Relaxed structures from a DFT study of these cases:
- (cyclopentadienyl)tris(dimethylamido)hafnium adsorbed on a full inhibitor layer of butyltrihydroxysilane (bound by Si(nBu)(OH)3 + OH* → SiC4H11O3* + H2O; 4.2 per nm²) on amorphous HfO2 with 6.7 OH per nm²
- the reaction [C4H10O3Si]H* + HfCp(NMe2)3 → [C4H10O3Si]Hf(C5H5)(NMe2)2* + HNMe2 (HfCp(NMe2)3 = (cyclopentadienyl)tris(dimethylamido)hafnium) at a full inhibitor layer of butyltrihydroxysilane (bound by Si(nBu)(OH)3 + OH* → SiC4H11O3* + H2O; 4.2 per nm²) on amorphous HfO2 with 6.7 OH per nm²
- the reaction O-H* + HfCp(NMe2)3 → O-Hf(C5H5)(NMe2)2* + HNMe2 (HfCp(NMe2)3 = (cyclopentadienyl)tris(dimethylamido)hafnium) at a full inhibitor layer of butyltrihydroxysilane (bound by Si(nBu)(OH)3 + OH* → SiC4H11O3* + H2O; 4.2 per nm²) on amorphous HfO2 with 6.7 OH per nm²
- (cyclopentadienyl)tris(dimethylamido)hafnium adsorbed on a full inhibitor layer of butyltrihydroxysilane (bound by Si(nBu)(OH)3 + OH* → SiC4H11O3* + H2O; 4.2 per nm²), less one molecule per cell, on amorphous HfO2 with 6.7 OH per nm²
- the reaction [C4H10O3Si]H* + HfCp(NMe2)3 → [C4H10O3Si]Hf(C5H5)(NMe2)2* + HNMe2 (HfCp(NMe2)3 = (cyclopentadienyl)tris(dimethylamido)hafnium) at a full inhibitor layer of butyltrihydroxysilane (bound by Si(nBu)(OH)3 + OH* → SiC4H11O3* + H2O; 4.2 per nm²), less one molecule per cell, on amorphous HfO2 with 6.7 OH per nm²
- the reaction O-H* + HfCp(NMe2)3 → O-Hf(C5H5)(NMe2)2* + HNMe2 (HfCp(NMe2)3 = (cyclopentadienyl)tris(dimethylamido)hafnium) at a full inhibitor layer of butyltrihydroxysilane (bound by Si(nBu)(OH)3 + OH* → SiC4H11O3* + H2O; 4.2 per nm²), less one molecule per cell, on amorphous HfO2 with 6.7 OH per nm²

They can include metastable forms and reference structures, such as a clean host or a free molecule. Learned potentials proposed many of the starting structures, and made any amorphous part.

A slab (C31H87Hf29N3O73Si5), relaxed in r2SCAN+rVV10 with the first 49 atoms held:
228
Lattice="11.0452 0 0 -0.3012 10.8186 0 0 0 37.5" pbc="T T F"
H 3.936 6.808 6
O 4.147 7.473 6.655
H 0.503 1.544 7.021
H 2.618 3.776 7.005
O 1.034 0.885 7.479
O 1.971 3.436 7.627
H 6.892 8.544 7.691
O 1.544 9.102 7.87
O 9.528 8.735 8.066
Hf 3.057 7.979 8.209
H 4.377 10.627 8.22
O 2.018 6.307 8.3
O 4.565 9.685 8.312
O 6.901 8.257 8.61
Hf -0.088 9.996 8.559
O 10.165 4.413 8.75
Hf 2.333 1.742 8.914
O 4.261 1.958 8.916
Hf 1.026 4.792 8.981
H 6.879 6.044 8.958
O 9.872 0.572 9.287
O 6.962 5.309 9.578
O 7.571 2.533 9.751
Hf 8.725 8.243 9.782
O 1.72 0.124 9.932
Hf 5.617 9.168 10.042
O 1.548 3.061 10.13
Hf 8.717 4.309 10.109
O 3.958 7.954 10.117
Hf 5.618 2.347 10.356
O 9.403 6.454 10.39
O 10.53 9.066 10.431
O 5.564 0.263 10.567
Hf 8.797 1.012 10.78
O 7.66 9.826 10.836
O 0.983 5.385 10.872
O 5.046 4.194 10.951
O 6.887 7.56 10.973
O 9.74 2.813 11.216
Hf 6.206 5.764 11.69
O 1.466 8.172 11.661
Hf 0.733 10.249 11.7
Hf -0.152 6.857 11.828
Hf 0.517 3.438 11.92
O 7.726 4.499 11.956
O 4.279 2.079 12.061
O 6.846 1.814 12.203
Hf 3.387 7.977 12.179
O 5.192 9.052 12.168
O 10.036 0.151 12.218
O 1.051 1.482 12.337
O 4.168 6.143 12.369
O 2.88 10.218 12.525
O 10.264 5.047 12.597
Hf 5.214 0.321 12.669
O 9.362 8.102 12.732
Hf 4.001 3.951 12.779
Hf 7.339 8.748 12.763
O 2.032 4.127 13.166
O 6.722 6.926 13.456
Hf 7.439 3.156 13.592
O 5.771 4.335 13.6
O 6.677 10.492 13.61
O 0.505 9.837 13.752
Hf 10.803 1.058 13.934
O 0.353 6.878 13.905
O 8.868 1.73 14.134
O -0.054 3.14 14.12
O 2.881 8.145 14.242
O 3.802 2.885 14.607
Hf 10.204 5.123 14.586
Hf 2.372 10.237 14.6
O 4.481 0.293 14.668
Hf 10.059 8.549 14.664
O 8.213 4.671 14.824
O 7.949 8.771 14.847
O 1.651 1.207 15.002
H 5.58 5.07 15.035
Hf 1.83 3.362 15.124
O 6.608 1.932 15.216
Hf 8.033 0.256 15.293
Hf 7.398 6.689 15.345
O 9.7 10.502 15.295
O 3.177 5.193 15.355
Hf 1.898 6.762 15.357
O 9.396 6.778 15.509
O 0.75 5.04 15.792
O 5.732 5.566 15.899
Hf 4.791 1.898 15.982
O 0.49 8.154 16.174
H 8.605 4.054 16.415
H 0.615 1.499 16.579
H 0.987 8.876 16.621
O 2.302 9.844 16.612
O 0.289 2.398 16.77
O 2.958 3.188 16.95
O 8.824 1.4 16.974
O 6.703 10.179 17.044
O 9.283 4.029 17.126
Hf 4.126 5.07 17.145
O 2.988 6.928 17.135
O 6.997 7.544 17.104
O 4.338 0.726 17.546
Si 9.834 2.523 17.509
O 5.446 3.375 17.468
H 3.267 7.746 17.577
H 6.712 0.094 17.674
H 2.62 2.95 17.821
H 9.672 8.688 17.918
H 7.734 1.494 17.994
Si 7.22 8.857 17.981
Si 2.938 10.461 17.969
H 1.168 0.777 18.496
O 6.893 1.414 18.557
C 8.933 9.029 18.653
O 3.713 9.202 18.734
H 7.767 4.318 18.8
O 5.086 6.326 18.765
H 5.675 7.104 18.796
H 9.137 10.091 18.837
Si 6.095 2.811 18.877
C 1.923 0.284 19.115
O 3.325 4.74 19.054
H 9.478 6.304 19.062
H 5.3 9.113 19.123
C 10.105 2.441 19.337
O 6.227 8.82 19.282
H 1.094 3.209 19.367
O 7.136 3.952 19.434
H 3.264 8.654 19.411
H 7.794 6.545 19.476
H 2.059 6.915 19.533
H 0.9 9.07 19.479
H 10.351 1.404 19.597
H -0.12 4.418 19.683
H 2.332 1.072 19.757
H 9.151 2.646 19.834
C 8.815 6.728 19.828
H 3.897 2.385 19.86
C 0.144 3.373 19.886
Si 3.956 5.915 19.945
C 9.071 8.225 19.959
C 0.952 10.037 20.002
O 2.8 7.104 20.123
H -0.09 10.313 20.181
C 4.91 2.478 20.255
H 10.075 8.357 20.367
H 5.073 0.35 20.644
H 8.381 8.633 20.704
H 4.891 3.381 20.866
H 8.792 4.953 21.083
C 5.238 1.298 21.17
C 9.007 6.019 21.161
H 2.703 9.665 21.218
H 8.125 0.223 21.405
H 6.299 1.301 21.439
C 0.365 3.185 21.382
H 2.442 3.751 21.443
H 5.79 5.376 21.441
C 1.636 9.873 21.354
H 10.031 6.141 21.531
H 0.568 2.124 21.579
C 4.758 5.713 21.601
H 1.336 5.095 21.738
H 9.852 0.091 21.756
H 1.085 7.82 21.796
H 1.889 0.021 21.865
H 9.042 1.648 21.93
H 10.482 3.414 21.916
C 1.504 4.03 21.928
H 8.335 6.437 21.918
C 8.917 0.575 22.085
H 4.252 4.896 22.128
H 5.271 7.782 22.051
H 3.344 1.371 22.181
C 1.015 8.811 22.248
C 4.406 1.352 22.445
H -0.041 9.023 22.435
C 4.734 6.946 22.516
H 7.251 3.202 22.588
H 3.698 7.281 22.648
H 4.596 2.313 22.937
H 4.169 10.059 22.933
H 1.626 3.898 23.006
H 7.209 9.357 23.011
H 1.521 8.773 23.216
H 8.92 9.065 23.332
C 4.695 0.203 23.397
N 8.629 0.274 23.471
C 7.453 3.404 23.632
H 9.357 4.565 23.564
C 8.057 9.679 23.636
H 5.755 0.191 23.674
H 0.199 0.274 23.74
H 1.468 1.517 23.819
H 6.416 6.44 23.767
C 5.343 6.633 23.882
C 8.556 4.128 24.142
H 4.915 5.693 24.248
H 4.104 0.271 24.315
C 0.727 0.953 24.409
H 5.532 8.681 24.585
H 5.733 2.44 24.679
C 6.645 3.014 24.732
H 7.829 9.449 24.677
Hf 8.809 1.693 24.93
C 5.111 7.729 24.912
H 1.295 0.345 25.132
N 10.845 1.843 25.082
H 4.042 7.884 25.082
H 1.219 3.4 25.339
C 8.429 4.183 25.551
C 0.533 2.766 25.923
C 7.248 3.498 25.913
H 5.569 7.473 25.87
H 9.107 4.678 26.228
H 6.264 0.696 26.293
H 10.906 3.419 26.479
N 8.351 0.558 26.555
H 1.148 2.225 26.659
H 6.883 3.349 26.918
C 6.998 0.252 26.969
H 6.519 9.985 26.971
H 10.328 0.164 27.136
H 8.89 9.656 27.448
C 9.007 10.751 27.445
H 6.788 0.617 27.987
H 9.176 0.271 28.484

A slab (C31H87Hf29N3O73Si5), relaxed in r2SCAN+rVV10 with the first 49 atoms held:
228
Lattice="11.0452 0 0 -0.3012 10.8186 0 0 0 37.5" pbc="T T F"
H 3.936 6.808 6
O 4.147 7.473 6.655
H 0.503 1.544 7.021
H 2.618 3.776 7.005
O 1.034 0.885 7.479
O 1.971 3.436 7.627
H 6.892 8.544 7.691
O 1.544 9.102 7.87
O 9.528 8.735 8.066
Hf 3.057 7.979 8.209
H 4.377 10.627 8.22
O 2.018 6.307 8.3
O 4.565 9.685 8.312
O 6.901 8.257 8.61
Hf -0.088 9.996 8.559
O 10.165 4.413 8.75
Hf 2.333 1.742 8.914
O 4.261 1.958 8.916
Hf 1.026 4.792 8.981
H 6.879 6.044 8.958
O 9.872 0.572 9.287
O 6.962 5.309 9.578
O 7.571 2.533 9.751
Hf 8.725 8.243 9.782
O 1.72 0.124 9.932
Hf 5.617 9.168 10.042
O 1.548 3.061 10.13
Hf 8.717 4.309 10.109
O 3.958 7.954 10.117
Hf 5.618 2.347 10.356
O 9.403 6.454 10.39
O 10.53 9.066 10.431
O 5.564 0.263 10.567
Hf 8.797 1.012 10.78
O 7.66 9.826 10.836
O 0.983 5.385 10.872
O 5.046 4.194 10.951
O 6.887 7.56 10.973
O 9.74 2.813 11.216
Hf 6.206 5.764 11.69
O 1.466 8.172 11.661
Hf 0.733 10.249 11.7
Hf -0.152 6.857 11.828
Hf 0.517 3.438 11.92
O 7.726 4.499 11.956
O 4.279 2.079 12.061
O 6.846 1.814 12.203
Hf 3.387 7.977 12.179
O 5.192 9.052 12.168
O 10.039 0.152 12.218
O 1.056 1.48 12.336
O 4.166 6.143 12.357
O 2.886 10.221 12.517
O 10.282 5.044 12.634
Hf 5.225 0.326 12.664
O 9.363 8.1 12.732
Hf 4.002 3.954 12.772
Hf 7.342 8.752 12.761
O 2.038 4.123 13.158
O 6.701 6.943 13.453
Hf 7.442 3.174 13.589
O 5.767 4.342 13.595
O 6.686 10.5 13.61
O 0.511 9.835 13.752
Hf 10.815 1.056 13.935
O 0.353 6.886 13.92
O 8.876 1.745 14.12
O -0.033 3.127 14.138
O 2.891 8.143 14.23
O 3.817 2.886 14.601
Hf 10.188 5.096 14.648
Hf 2.391 10.236 14.578
O 4.499 0.301 14.664
Hf 10.065 8.543 14.667
O 8.163 4.741 14.753
O 7.957 8.778 14.841
O 1.676 1.194 14.999
H 5.602 5.065 15.046
Hf 1.849 3.366 15.115
O 6.621 1.952 15.232
Hf 8.043 0.279 15.281
O 3.202 5.207 15.337
Hf 7.398 6.704 15.331
O 9.706 10.508 15.297
Hf 1.903 6.77 15.353
O 9.397 6.785 15.534
O 0.794 5.046 15.792
O 5.753 5.554 15.916
Hf 4.795 1.899 15.981
O 0.494 8.153 16.187
H 8.581 4.068 16.533
H 0.73 1.48 16.58
H 1.009 8.875 16.61
O 2.364 9.789 16.574
O 0.404 2.374 16.795
O 9.521 4.035 16.775
O 2.985 3.199 16.935
O 8.864 1.457 16.954
O 6.72 10.223 17.04
Hf 4.127 5.073 17.129
O 3.016 6.927 17.14
O 6.995 7.568 17.102
Si 9.921 2.558 17.434
O 4.312 0.736 17.545
O 5.432 3.373 17.508
H 3.273 7.752 17.58
H 6.763 0.142 17.681
H 2.654 2.955 17.807
H 9.675 8.749 17.854
Si 2.918 10.452 17.941
H 7.788 1.56 17.996
Si 7.23 8.889 17.964
H 0.902 0.21 18.329
O 6.961 1.456 18.575
C 8.956 9.102 18.603
H 9.151 10.17 18.75
O 5.152 6.288 18.805
H 5.65 7.132 18.799
O 3.71 9.241 18.763
Si 6.092 2.804 18.902
C 1.783 0.231 18.982
O 3.322 4.738 19.048
H 9.396 6.393 18.994
H 6.939 4.866 19.146
H 5.317 9.163 19.124
H 1.917 1.281 19.269
C 10.093 2.584 19.274
H 1.109 3.291 19.336
O 6.239 8.85 19.268
O 7.148 3.965 19.413
H 3.274 8.693 19.446
H 10.28 1.545 19.581
H -0.076 4.533 19.624
H 7.778 6.719 19.582
H 2.084 6.93 19.616
H 9.133 2.858 19.719
C 0.152 3.481 19.835
C 8.839 6.845 19.826
C 9.156 8.332 19.919
H 4.191 1.664 19.973
Si 3.97 5.886 19.954
H 1.169 9.157 20.002
O 2.859 7.112 20.165
C 1.172 10.228 20.241
C 4.992 2.322 20.315
H 10.191 8.439 20.257
H 0.153 10.448 20.579
H 4.495 3.204 20.718
H 8.53 8.779 20.699
H 5.999 0.592 21.14
H 8.865 5.068 21.069
C 9.137 6.122 21.128
H 3.166 10.389 21.065
C 0.329 3.285 21.335
C 5.807 1.632 21.426
H 10.201 6.188 21.377
C 2.126 10.488 21.398
H 6.799 2.093 21.522
H 0.49 2.219 21.538
H 2.426 3.742 21.511
H 5.606 4.906 21.454
H 6.073 7.375 21.527
C 4.787 5.622 21.584
H 2.311 0.716 21.703
H 1.381 5.153 21.689
H 10.436 3.544 21.837
C 1.475 4.087 21.924
H 8.581 6.567 21.958
C 5.355 6.905 22.211
H 4.078 5.158 22.279
H 2.053 8.525 22.307
H 4.557 7.641 22.37
H 9.34 1.596 22.47
H 10.188 0.05 22.563
H 4.059 1.407 22.649
C 1.881 9.568 22.585
H 8.433 0.101 22.758
C 5.108 1.682 22.782
H 8.223 3.499 22.903
H 0.85 9.652 22.941
C 9.363 0.641 22.994
H 1.512 3.982 23.009
H 5.102 2.718 23.142
H 6.788 5.804 23.357
H 2.542 9.809 23.421
C 6.049 6.591 23.531
H 7.44 8.246 23.458
H 5.413 10.545 23.466
H 10.271 5.108 23.592
C 5.737 0.761 23.818
C 8.424 3.893 23.889
H 6.782 1.015 24.013
H 2.39 2.054 24.015
C 9.489 4.753 24.247
H 5.318 6.165 24.229
C 6.733 7.792 24.158
N 9.542 0.815 24.422
H 1.14 0.858 24.417
H 6.013 8.563 24.444
H 9.917 9.639 24.644
H 5.199 0.8 24.769
C 1.729 1.684 24.814
C 7.631 3.674 25.044
H 2.342 4.235 25.039
H 8.195 9.875 24.962
H 6.741 3.064 25.093
H 7.293 7.506 25.051
C 9.184 10.337 25.079
N 0.863 2.738 25.312
Hf 9.878 2.544 25.462
H 2.382 1.291 25.609
C 9.361 5.052 25.623
C 1.661 3.839 25.81
C 8.211 4.389 26.112
H 9.397 10.432 26.144
H 1.033 4.66 26.158
H 10.018 5.685 26.201
H 2.293 3.524 26.655
H 7.854 4.412 27.131
H 7.605 1.728 27.247
N 9.703 1.875 27.378
H 0.694 1.86 27.872
C 8.414 1.578 27.967
H 8.361 0.53 28.3
C 10.772 1.633 28.322
H 10.786 0.581 28.649
H 8.206 2.208 28.847
H 10.662 2.247 29.229

A slab (C31H87Hf29N3O73Si5), relaxed in r2SCAN+rVV10 with the first 49 atoms held:
228
Lattice="11.0452 0 0 -0.3012 10.8186 0 0 0 37.5" pbc="T T F"
H 3.936 6.808 6
O 4.147 7.473 6.655
H 0.503 1.544 7.021
H 2.618 3.776 7.005
O 1.034 0.885 7.479
O 1.971 3.436 7.627
H 6.892 8.544 7.691
O 1.544 9.102 7.87
O 9.528 8.735 8.066
Hf 3.057 7.979 8.209
H 4.377 10.627 8.22
O 2.018 6.307 8.3
O 4.565 9.685 8.312
O 6.901 8.257 8.61
Hf -0.088 9.996 8.559
O 10.165 4.413 8.75
Hf 2.333 1.742 8.914
O 4.261 1.958 8.916
Hf 1.026 4.792 8.981
H 6.879 6.044 8.958
O 9.872 0.572 9.287
O 6.962 5.309 9.578
O 7.571 2.533 9.751
Hf 8.725 8.243 9.782
O 1.72 0.124 9.932
Hf 5.617 9.168 10.042
O 1.548 3.061 10.13
Hf 8.717 4.309 10.109
O 3.958 7.954 10.117
Hf 5.618 2.347 10.356
O 9.403 6.454 10.39
O 10.53 9.066 10.431
O 5.564 0.263 10.567
Hf 8.797 1.012 10.78
O 7.66 9.826 10.836
O 0.983 5.385 10.872
O 5.046 4.194 10.951
O 6.887 7.56 10.973
O 9.74 2.813 11.216
Hf 6.206 5.764 11.69
O 1.466 8.172 11.661
Hf 0.733 10.249 11.7
Hf -0.152 6.857 11.828
Hf 0.517 3.438 11.92
O 7.726 4.499 11.956
O 4.279 2.079 12.061
O 6.846 1.814 12.203
Hf 3.387 7.977 12.179
O 5.192 9.052 12.168
O 10.026 0.155 12.227
O 1.048 1.48 12.332
O 4.169 6.145 12.359
O 2.88 10.224 12.525
O 10.281 5.046 12.633
Hf 5.207 0.322 12.659
O 9.374 8.101 12.728
Hf 7.351 8.738 12.743
Hf 4.017 3.951 12.786
O 2.054 4.109 13.154
O 6.713 6.93 13.458
Hf 7.46 3.175 13.583
O 5.778 4.356 13.597
O 6.692 10.49 13.557
O 0.508 9.841 13.754
Hf 10.807 1.071 13.937
O 0.347 6.883 13.929
O -0.01 3.147 14.142
O 8.904 1.807 14.153
O 2.895 8.147 14.238
O 3.847 2.87 14.63
Hf 10.197 5.114 14.647
Hf 2.378 10.226 14.604
O 4.502 0.267 14.673
Hf 10.07 8.554 14.67
O 8.169 4.759 14.761
O 7.959 8.757 14.812
O 1.666 1.202 15.005
H 5.652 5.047 15.01
Hf 1.869 3.369 15.117
Hf 7.99 0.239 15.223
O 6.629 1.955 15.188
O 3.213 5.195 15.311
Hf 7.39 6.737 15.341
O 9.684 10.523 15.29
Hf 1.919 6.757 15.354
O 9.387 6.802 15.561
O 0.799 5.046 15.802
O 5.78 5.535 15.894
Hf 4.833 1.848 15.99
O 0.531 8.176 16.161
H 8.594 4.078 16.444
H 0.687 1.474 16.547
H 1.014 8.886 16.636
O 2.346 9.866 16.618
O 0.376 2.367 16.796
O 9.508 4.081 16.79
O 6.783 10.317 16.824
O 2.978 3.213 16.966
O 8.876 1.513 17.083
Hf 4.171 5.041 17.111
O 3.021 6.896 17.137
O 6.822 7.659 17.137
H 9.631 9.245 17.438
Si 9.963 2.667 17.506
O 5.487 3.311 17.497
O 4.333 0.779 17.626
H 3.311 7.723 17.557
H 8.144 1.427 17.775
H 2.654 2.921 17.825
Si 7.203 9.112 17.82
H 5.979 6.978 18.028
Si 2.965 10.46 17.994
C 8.997 9.056 18.308
H 9.094 6.886 18.364
H 1.122 0.644 18.509
O 5.335 6.3 18.521
O 3.795 9.218 18.706
O 7.031 1.509 18.839
H 6.642 0.623 18.937
Si 6.055 2.839 18.964
C 9.402 7.736 18.985
H 10.495 7.665 19.041
H 9.184 9.899 18.987
C 1.898 0.195 19.137
O 3.555 4.796 19.102
H 6.945 4.881 19.093
H 5.39 9.339 19.08
O 6.365 9.35 19.216
C 10.184 2.731 19.329
H 1.252 3.259 19.349
O 7.148 3.992 19.405
H 3.412 8.625 19.391
H 1.036 8.93 19.483
H 0.18 4.617 19.583
H 2.32 6.893 19.644
H 10.305 1.688 19.655
H 2.247 1.002 19.792
H 9.251 3.081 19.781
C 0.32 3.56 19.841
Si 4.309 6.019 19.825
H 3.825 2.447 19.927
C 0.978 9.897 20.001
O 3.125 7.163 20.104
H -0.092 10.077 20.136
C 4.837 2.505 20.332
H 7.728 7.642 20.331
C 8.819 7.604 20.385
H 8.931 5.444 20.602
H 4.913 0.364 20.694
H 4.831 3.404 20.959
H 9.106 8.49 20.963
C 9.253 6.349 21.125
H 8.22 0.489 21.16
C 5.114 1.297 21.234
H 10.341 6.306 21.229
C 0.491 3.41 21.348
H 6.169 5.39 21.329
H 5.758 7.084 21.293
H 2.701 9.648 21.276
C 5.317 6.075 21.372
C 1.619 9.782 21.377
H 6.171 1.247 21.52
H 2.582 3.947 21.457
H 0.64 2.348 21.58
H 9.864 0.115 21.699
H 1.487 5.296 21.742
H 10.597 3.691 21.834
H 1.196 7.692 21.76
H 9.215 1.74 21.93
C 1.635 4.228 21.921
H 1.481 10.738 21.893
C 8.951 0.678 21.961
H 8.822 6.323 22.129
H 3.207 1.371 22.219
C 1.037 8.665 22.228
H -0.039 8.796 22.371
C 4.265 1.358 22.5
H 6.858 3.054 22.548
H 6.947 9.567 22.48
C 4.59 5.969 22.716
H 3.643 6.519 22.675
H 4.328 4.924 22.915
H 4.443 2.324 22.986
H 1.73 4.085 23.001
H 4.082 10.069 23.017
H 8.514 9.042 23.109
H 9.152 4.289 23.181
H 1.503 8.636 23.216
N 8.449 0.303 23.265
C 7.686 9.749 23.277
C 4.543 0.228 23.48
C 7.176 3.326 23.544
H 0.05 0.281 23.61
H 5.683 7.55 23.667
H 5.581 0.26 23.821
H 1.274 1.533 23.914
C 8.387 3.977 23.875
H 6.372 5.955 23.922
C 5.426 6.504 23.874
H 7.226 9.509 24.236
H 3.895 0.288 24.358
C 0.522 0.88 24.389
C 6.469 3.095 24.75
Hf 8.555 1.631 24.804
H 5.511 2.605 24.837
H 1.077 0.193 25.05
N 10.583 1.643 25.124
C 4.702 6.405 25.208
H 3.767 6.973 25.192
C 8.421 4.16 25.279
H 4.456 5.366 25.439
H 0.874 3.172 25.75
C 7.237 3.615 25.818
H 9.216 4.636 25.831
H 5.314 6.79 26.026
C 0.182 2.42 26.163
N 7.813 0.484 26.32
H 9.317 10.211 26.286
H 5.896 1.273 26.685
H 7.879 9.244 26.665
H 0.77 1.774 26.832
H 10.494 2.94 26.782
C 8.358 10.224 26.81
H 6.971 3.581 26.864
H 5.715 10.337 26.859
C 6.549 0.469 27.021
H 8.561 10.33 27.886
H 6.689 0.574 28.108

A slab (C20H64Hf28O73Si5), relaxed in r2SCAN+rVV10 with the first 49 atoms held:
190
Lattice="11.0452 0 0 -0.3012 10.8186 0 0 0 32.5" pbc="T T F"
H 3.936 6.808 6
O 4.147 7.473 6.655
H 0.503 1.544 7.021
H 2.618 3.776 7.005
O 1.034 0.885 7.479
O 1.971 3.436 7.627
H 6.892 8.544 7.691
O 1.544 9.102 7.87
O 9.528 8.735 8.066
Hf 3.057 7.979 8.209
H 4.377 10.627 8.22
O 2.018 6.307 8.3
O 4.565 9.685 8.312
O 6.901 8.257 8.61
Hf -0.088 9.996 8.559
O 10.165 4.413 8.75
Hf 2.333 1.742 8.914
O 4.261 1.958 8.916
Hf 1.026 4.792 8.981
H 6.879 6.044 8.958
O 9.872 0.572 9.287
O 6.962 5.309 9.578
O 7.571 2.533 9.751
Hf 8.725 8.243 9.782
O 1.72 0.124 9.932
Hf 5.617 9.168 10.042
O 1.548 3.061 10.13
Hf 8.717 4.309 10.109
O 3.958 7.954 10.117
Hf 5.618 2.347 10.356
O 9.403 6.454 10.389
O 10.53 9.066 10.431
O 5.564 0.263 10.567
Hf 8.797 1.012 10.78
O 7.66 9.826 10.836
O 0.983 5.385 10.872
O 5.046 4.194 10.951
O 6.887 7.56 10.973
O 9.74 2.813 11.216
Hf 6.206 5.764 11.69
O 1.466 8.172 11.661
Hf 0.733 10.249 11.7
Hf -0.152 6.857 11.828
Hf 0.517 3.438 11.92
O 7.726 4.499 11.956
O 4.279 2.079 12.061
O 6.846 1.814 12.203
Hf 3.387 7.977 12.179
O 5.192 9.052 12.168
O 10.027 0.154 12.224
O 1.047 1.482 12.333
O 4.168 6.145 12.358
O 2.88 10.226 12.527
O 10.281 5.046 12.634
Hf 5.206 0.321 12.66
O 9.374 8.101 12.725
Hf 7.349 8.737 12.744
Hf 4.015 3.951 12.785
O 2.052 4.11 13.154
O 6.715 6.928 13.456
Hf 7.459 3.175 13.584
O 5.776 4.352 13.598
O 6.688 10.487 13.565
O 0.509 9.842 13.752
Hf 10.803 1.069 13.935
O 0.349 6.884 13.926
O 8.899 1.799 14.147
O -0.014 3.145 14.146
O 2.897 8.15 14.239
O 3.84 2.87 14.627
Hf 10.197 5.111 14.648
Hf 2.377 10.228 14.607
O 4.499 0.274 14.674
Hf 10.071 8.554 14.665
O 8.17 4.759 14.766
O 7.96 8.752 14.811
O 1.66 1.202 15.008
H 5.639 5.068 15.009
Hf 1.868 3.371 15.117
Hf 7.991 0.233 15.232
O 6.63 1.951 15.2
O 3.212 5.201 15.306
Hf 7.399 6.735 15.34
O 9.684 10.518 15.286
Hf 1.916 6.761 15.35
O 9.397 6.802 15.56
O 0.801 5.048 15.8
O 5.769 5.56 15.888
Hf 4.83 1.857 15.989
O 0.537 8.19 16.153
H 0.707 1.487 16.536
H 8.602 4.082 16.485
H 1.015 8.898 16.637
O 2.353 9.883 16.624
O 0.4 2.375 16.811
O 9.525 4.082 16.798
O 6.826 10.296 16.856
O 2.978 3.218 16.966
O 8.903 1.511 17.059
Hf 4.162 5.056 17.107
O 3.001 6.899 17.144
O 6.884 7.636 17.157
Si 9.98 2.662 17.508
O 5.478 3.342 17.479
H 9.665 9.272 17.486
O 4.364 0.777 17.628
H 3.29 7.726 17.565
H 8.156 1.444 17.741
H 2.645 2.936 17.825
Si 7.244 9.089 17.853
H 6 6.982 18.023
Si 2.982 10.47 17.998
H 9.207 6.906 18.394
C 9.036 9.068 18.357
H 1.124 0.621 18.502
O 5.325 6.323 18.505
O 3.799 9.217 18.706
H 6.622 0.679 18.813
O 7.048 1.549 18.76
Si 6.098 2.894 18.928
H 7.003 4.93 19.007
C 9.475 7.758 19.03
H 9.204 9.915 19.037
C 1.928 0.243 19.142
O 3.564 4.8 19.109
H 10.569 7.726 19.102
H 5.409 9.299 19.082
O 6.379 9.285 19.236
C 10.171 2.705 19.336
O 7.217 4.04 19.308
H 1.242 3.205 19.408
H 3.42 8.634 19.401
H 0.184 4.581 19.597
H 1.026 9.027 19.646
H 2.275 1.11 19.718
H 10.282 1.659 19.657
H 2.328 6.898 19.71
H 9.236 3.057 19.779
Si 4.325 6.024 19.821
C 0.302 3.525 19.871
H 3.943 2.386 20.028
O 3.149 7.168 20.14
C 1.055 10.018 20.117
H 7.788 7.569 20.349
H 0.009 10.252 20.344
C 4.969 2.539 20.366
C 8.879 7.575 20.422
H 9.093 5.421 20.545
H 5.221 0.417 20.729
H 4.935 3.442 20.981
H 9.124 8.455 21.03
C 9.36 6.313 21.119
C 5.432 1.365 21.24
H 6.218 5.357 21.236
H 10.447 6.319 21.24
H 2.879 9.741 21.24
C 5.363 6.03 21.348
H 5.791 7.046 21.339
H 6.52 1.386 21.374
C 0.432 3.395 21.384
C 1.819 9.937 21.432
H 2.552 3.797 21.491
H 0.519 2.33 21.633
H 1.551 5.222 21.735
H 2.078 0.102 21.911
H 10.55 3.742 21.853
C 1.625 4.151 21.946
H 1.323 7.887 21.934
H 8.919 6.211 22.113
C 1.26 8.884 22.377
H 3.687 1.423 22.497
C 4.774 1.36 22.614
H 0.21 9.083 22.606
H 4.253 4.784 22.731
C 4.66 5.8 22.687
H 3.799 6.472 22.775
H 4.536 10.034 22.923
H 1.708 4.033 23.028
H 5.072 2.27 23.151
H 1.81 8.861 23.32
C 5.145 0.132 23.434
H 6.226 0.074 23.58
H 6.446 5.333 23.786
H 5.996 7.026 23.841
C 5.588 6.009 23.878
H 4.673 0.141 24.418
C 4.887 5.778 25.21
H 4.497 4.759 25.273
H 4.042 6.461 25.329
H 5.561 5.931 26.054
